Relaxed structures from a DFT study of Si on Al's site in Al2O3 (R-3c)

They can include metastable forms and reference structures, such as a clean host or a free molecule. Learned potentials proposed many of the starting structures, and made any amorphous part.

A periodic cell (Al75O114Si, charge +1), relaxed in r2SCAN:
190
Lattice="4.7594 10.9914 -4.332 7.1392 -9.6175 -4.332 -11.8986 -1.3739 -4.332" pbc="T T T"
O -0.73 -1.485 -11.912
O 1.651 0.11 -11.91
O -0.925 1.374 -11.913
Al -0.002 -0.001 -11.073
Al -0.002 -2.745 -10.584
Al -2.377 1.374 -10.588
Al 2.374 1.37 -10.591
O 0.92 -4.125 -9.751
O -1.651 -5.383 -9.746
O -3.841 -4.12 -9.746
O -1.657 -2.856 -9.745
O 3.109 -2.858 -9.747
O 0.73 -1.261 -9.746
O 5.489 -1.261 -9.745
O -4.062 -1.247 -9.739
O -1.464 -0.001 -9.746
O 3.307 0.014 -9.728
O -4.039 1.253 -9.746
O 0.726 1.262 -9.746
O 5.492 1.263 -9.738
O -1.655 2.857 -9.745
O 3.107 2.855 -9.738
O -3.849 4.11 -9.749
O 0.922 4.119 -9.745
O -1.656 5.381 -9.748
Al 4.759 2.748 -8.956
Al -4.761 -5.496 -8.907
Al -0.001 -5.496 -8.906
Al -2.382 -1.374 -8.903
Al 2.38 -1.375 -8.906
Al 7.143 -1.377 -8.907
Al -4.758 2.736 -8.903
Al -0.005 2.745 -8.907
Al -2.379 6.868 -8.907
Al -4.761 -8.245 -8.424
Al -2.382 -4.12 -8.419
Al 2.379 -4.121 -8.424
Al -4.737 0.01 -8.399
Al -0.002 -0.002 -8.423
Al 4.77 -0.009 -8.425
Al 9.52 -0.001 -8.423
Al -2.381 4.12 -8.421
Al 2.366 4.117 -8.425
Al -4.761 8.241 -8.419
O -0.921 -9.617 -7.576
O -3.109 -8.356 -7.58
O -5.489 -6.759 -7.583
O -0.73 -6.76 -7.576
O -3.302 -5.495 -7.578
O 1.456 -5.496 -7.58
O -5.491 -4.23 -7.582
O -0.731 -4.234 -7.578
O 4.03 -4.233 -7.583
O -3.113 -2.631 -7.584
O 1.652 -2.635 -7.581
O 6.409 -2.633 -7.581
O -5.689 -1.357 -7.603
O -0.922 -1.374 -7.58
O 3.838 -1.365 -7.576
O 8.592 -1.368 -7.575
O -3.101 -0.108 -7.577
O 1.653 -0.108 -7.58
O 6.407 -0.102 -7.576
O -5.492 1.48 -7.586
O -0.722 1.485 -7.575
O 8.785 1.486 -7.58
O -3.304 2.743 -7.581
O 1.467 2.745 -7.576
O -5.501 3.995 -7.603
O -0.726 4.009 -7.581
O 8.78 4.007 -7.576
O -7.876 5.612 -7.577
O -3.112 5.603 -7.582
O 1.658 5.601 -7.576
O -5.685 6.863 -7.584
O -0.922 6.869 -7.583
O -3.111 8.132 -7.578
O 4.056 1.524 -7.538
O 6.17 2.75 -7.538
O 4.051 3.969 -7.538
Al -7.139 -6.871 -6.741
Al -2.384 -6.869 -6.744
Al 2.381 -6.868 -6.744
Al -4.763 -2.744 -6.744
Al 0 -2.746 -6.741
Al 4.757 -2.748 -6.741
Al 9.511 -2.743 -6.734
Al -7.14 1.374 -6.735
Al -2.373 1.377 -6.734
Al 2.363 1.364 -6.737
Al 7.155 1.365 -6.737
Al -4.762 5.491 -6.744
Al 0 5.497 -6.741
Al 4.759 5.514 -6.737
Al -2.379 9.614 -6.744
Al 2.385 -9.621 -6.259
Al -4.762 -5.495 -6.256
Al -0.001 -5.489 -6.259
Al 4.761 -5.495 -6.256
Al -7.145 -1.374 -6.252
Al -2.377 -1.374 -6.252
Al 2.378 -1.377 -6.256
Al 7.132 -1.378 -6.255
Al -4.758 2.743 -6.252
Si 4.759 2.748 -6.307
Al -9.517 2.752 -6.252
Al 0 2.755 -6.255
Al -2.38 6.867 -6.256
Al 2.377 6.872 -6.256
Al 7.145 6.866 -6.255
O 5.605 1.447 -5.469
O 3.21 2.665 -5.469
O 5.462 4.13 -5.469
O 3.093 -8.134 -5.396
O 0.918 -6.867 -5.406
O 5.679 -6.87 -5.415
O -1.642 -5.62 -5.396
O 3.106 -5.607 -5.413
O 7.87 -5.609 -5.421
O -8.791 -4.014 -5.414
O -4.03 -4.012 -5.415
O 0.729 -4.009 -5.414
O 5.487 -4.005 -5.416
O -1.458 -2.75 -5.414
O -6.218 -2.746 -5.421
O 3.301 -2.744 -5.413
O -8.792 -1.486 -5.414
O -4.033 -1.483 -5.419
O 0.73 -1.481 -5.414
O 5.483 -1.471 -5.417
O -6.411 0.111 -5.417
O -1.645 0.114 -5.414
O 3.104 0.122 -5.414
O -8.597 1.374 -5.417
O -3.837 1.372 -5.414
O 0.95 1.393 -5.407
O -6.41 2.636 -5.417
O -1.648 2.638 -5.414
O -4.033 4.232 -5.421
O 0.744 4.23 -5.417
O -1.453 5.494 -5.416
O 3.312 5.494 -5.414
O 5.49 6.723 -5.407
O 0.732 6.756 -5.413
O 3.111 8.351 -5.414
O 0.922 9.615 -5.414
Al 4.759 -8.243 -4.574
Al -2.382 -4.123 -4.574
Al 2.379 -4.117 -4.575
Al -9.52 0 -4.574
Al -4.76 0 -4.574
Al 0 0.001 -4.571
Al 4.747 0.004 -4.571
Al -2.38 4.123 -4.575
Al 2.388 4.129 -4.571
Al 4.759 8.242 -4.571
Al 2.381 -6.856 -4.093
Al -4.759 -2.748 -4.092
Al -0.001 -2.746 -4.091
Al 4.758 -2.747 -4.089
Al 2.377 1.348 -4.067
Al -7.14 1.374 -4.089
Al -2.378 1.374 -4.087
Al 0.001 5.496 -4.089
Al 4.738 5.51 -4.067
O -0.723 1.263 -3.252
O 4.027 1.267 -3.254
O 1.669 2.856 -3.271
O -0.918 4.121 -3.25
O 3.842 4.122 -3.254
O 1.643 -5.392 -3.244
O -0.921 -4.126 -3.248
O 3.834 -4.125 -3.249
O -3.108 -2.862 -3.249
O 1.647 -2.866 -3.243
O -5.488 -1.262 -3.248
O -0.73 -1.264 -3.248
O 4.027 -1.259 -3.249
O -3.302 0.001 -3.246
O 1.456 -0.009 -3.245
O -5.49 1.263 -3.244
O -3.108 2.858 -3.246
O 1.655 5.384 -3.249
Al -2.379 -1.375 -2.409
Al 2.378 -1.383 -2.402
Al 0.004 2.748 -2.412
Al -0.003 -0.003 -1.92
O 0.92 -1.381 -1.082
O -1.653 -0.111 -1.082
O 0.731 1.485 -1.087

A periodic cell (Al75O114Si, charge -1), relaxed in r2SCAN:
190
Lattice="4.7594 10.9914 -4.332 7.1392 -9.6175 -4.332 -11.8986 -1.3739 -4.332" pbc="T T T"
O -0.733 -1.482 -11.922
O 1.644 0.11 -11.941
O -0.963 1.38 -11.881
Al -0.002 0.004 -11.073
Al 0 -2.744 -10.585
Al -2.387 1.37 -10.574
Al 2.379 1.374 -10.645
O 0.728 -1.264 -9.759
O 3.302 0.001 -9.777
O 0.729 1.261 -9.777
O 5.489 1.263 -9.759
O 3.106 2.859 -9.777
O 0.92 4.122 -9.759
O -1.634 -5.335 -9.736
O -3.837 -4.119 -9.745
O 0.925 -4.116 -9.746
O 3.104 -2.862 -9.75
O -1.653 -2.841 -9.749
O -4.036 -1.268 -9.737
O 5.496 -1.263 -9.749
O -1.462 -0.007 -9.749
O -4.034 1.256 -9.737
O -1.651 2.864 -9.75
O -3.835 4.102 -9.747
O -1.648 5.378 -9.746
Al -4.761 -5.494 -8.903
Al 0.02 -5.483 -8.89
Al -2.379 -1.363 -8.9
Al 2.38 -1.356 -8.909
Al 7.128 -1.379 -8.9
Al -4.766 2.741 -8.905
Al 0.015 2.738 -8.909
Al 4.743 2.739 -8.909
Al -2.379 6.845 -8.89
Al -4.78 -8.251 -8.382
Al -2.371 -4.111 -8.419
Al 2.386 -4.109 -8.422
Al -4.779 -0.014 -8.42
Al 0.017 0.009 -8.417
Al 4.743 0.011 -8.417
Al 9.504 0.002 -8.419
Al -2.372 4.109 -8.423
Al 2.378 4.102 -8.417
Al -4.744 8.229 -8.382
O -0.918 -9.622 -7.609
O -3.107 -8.349 -7.609
O -5.493 -6.754 -7.577
O -3.297 -5.495 -7.59
O 1.469 -5.48 -7.574
O -5.485 -4.234 -7.581
O -0.724 -4.216 -7.574
O 4.032 -4.232 -7.579
O -3.104 -2.636 -7.579
O 1.647 -2.641 -7.58
O 6.419 -2.643 -7.578
O -5.697 -1.375 -7.561
O -0.922 -1.367 -7.576
O 3.85 -1.406 -7.632
O 8.593 -1.37 -7.579
O -3.119 -0.116 -7.578
O 1.655 -0.121 -7.602
O 6.404 -0.115 -7.576
O -5.483 1.488 -7.577
O -0.764 1.49 -7.632
O 4.036 1.494 -7.602
O 8.772 1.481 -7.574
O -3.302 2.745 -7.579
O 1.447 2.748 -7.602
O 6.222 2.747 -7.58
O -5.487 4.014 -7.587
O -0.732 4.015 -7.58
O 4.051 4.037 -7.632
O 8.77 4.013 -7.574
O -7.87 5.611 -7.581
O -3.101 5.589 -7.574
O 1.656 5.603 -7.576
O -5.684 6.864 -7.577
O -0.91 6.856 -7.574
O -0.704 -6.726 -7.549
O -3.094 8.094 -7.549
Al -7.143 -6.873 -6.738
Al -2.376 -6.871 -6.741
Al 2.378 -6.866 -6.738
Al -4.743 -2.757 -6.741
Al 0.004 -2.736 -6.732
Al 4.761 -2.737 -6.747
Al 9.518 -2.729 -6.741
Al -7.083 1.449 -6.684
Al -2.372 1.366 -6.747
Al 7.126 1.372 -6.732
Al -4.756 5.494 -6.738
Al 0.007 5.485 -6.732
Al 4.748 5.492 -6.747
Al -2.383 9.614 -6.741
Al 2.379 1.374 -6.559
Al 2.375 -9.619 -6.253
Al -4.757 -5.498 -6.253
Al 4.724 -5.467 -6.254
Al 2.382 -1.371 -6.28
Al 0.001 2.743 -6.279
Al 4.754 2.748 -6.279
Al -4.718 2.763 -6.254
Al 7.131 6.825 -6.254
Al 0 -5.488 -6.242
Al -7.076 -1.422 -6.226
Al -2.373 -1.367 -6.248
Al 7.129 -1.371 -6.248
Al -9.509 2.827 -6.226
Al -2.374 6.865 -6.242
Al 2.381 6.86 -6.248
O 3.15 0.038 -5.523
O 0.837 1.374 -5.523
O 3.151 2.709 -5.523
O 3.101 -8.133 -5.414
O 0.925 -6.872 -5.418
O 5.61 -6.825 -5.4
O -1.655 -5.601 -5.417
O 3.09 -5.6 -5.415
O 7.86 -5.612 -5.415
O -8.794 -4.094 -5.4
O -4.014 -4.019 -5.417
O 0.725 -4.005 -5.405
O 5.491 -4.004 -5.415
O -6.183 -2.788 -5.404
O 3.302 -2.759 -5.424
O -1.46 -2.741 -5.405
O -4.029 -1.488 -5.413
O 0.731 -1.483 -5.404
O 5.486 -1.485 -5.412
O -6.411 0.12 -5.415
O -1.65 0.112 -5.412
O -3.834 1.368 -5.415
O 5.677 1.375 -5.404
O -1.662 2.641 -5.424
O -6.337 2.675 -5.4
O -4.016 4.245 -5.415
O 0.729 4.23 -5.404
O 5.497 4.24 -5.424
O -1.451 5.496 -5.406
O 3.301 5.494 -5.412
O 0.735 6.756 -5.405
O 5.48 6.757 -5.415
O 3.105 8.354 -5.413
O 0.906 9.607 -5.417
O -8.656 -1.682 -5.324
O -8.495 1.588 -5.324
Al -9.519 0 -4.728
Al 4.737 -8.233 -4.558
Al -2.371 -4.129 -4.568
Al 2.376 -4.114 -4.573
Al -4.758 0 -4.571
Al 4.666 0.02 -4.62
Al 0.064 0.07 -4.62
Al 2.408 4.031 -4.62
Al -2.372 4.12 -4.573
Al 4.758 8.242 -4.571
Al 2.365 -6.871 -4.091
Al -4.755 -2.761 -4.087
Al -0.003 -2.725 -4.088
Al 4.761 -2.74 -4.102
Al -2.374 1.368 -4.102
Al 0.021 5.486 -4.088
Al 4.751 5.493 -4.102
Al -7.136 1.395 -4.05
O 3.84 -4.126 -3.255
O -5.491 -1.268 -3.259
O -3.114 2.858 -3.255
O 1.647 -5.383 -3.247
O -0.922 -4.111 -3.246
O -3.111 -2.864 -3.247
O 1.65 -2.866 -3.245
O 4.03 -1.263 -3.244
O -0.723 -1.25 -3.229
O -3.305 -0.003 -3.249
O 1.496 -0.009 -3.241
O -5.483 1.263 -3.245
O -0.73 1.262 -3.244
O 4.018 1.3 -3.241
O 1.623 2.83 -3.241
O -0.928 4.125 -3.245
O 3.837 4.122 -3.244
O 1.658 5.372 -3.229
Si 2.379 1.374 -2.747
Al 2.416 -1.461 -2.352
Al -2.397 -1.384 -2.409
Al -0.094 2.759 -2.352
Al -0.074 -0.031 -1.894
O 0.929 -1.378 -1.083
O -1.703 -0.122 -1.072
O 0.492 1.467 -0.992
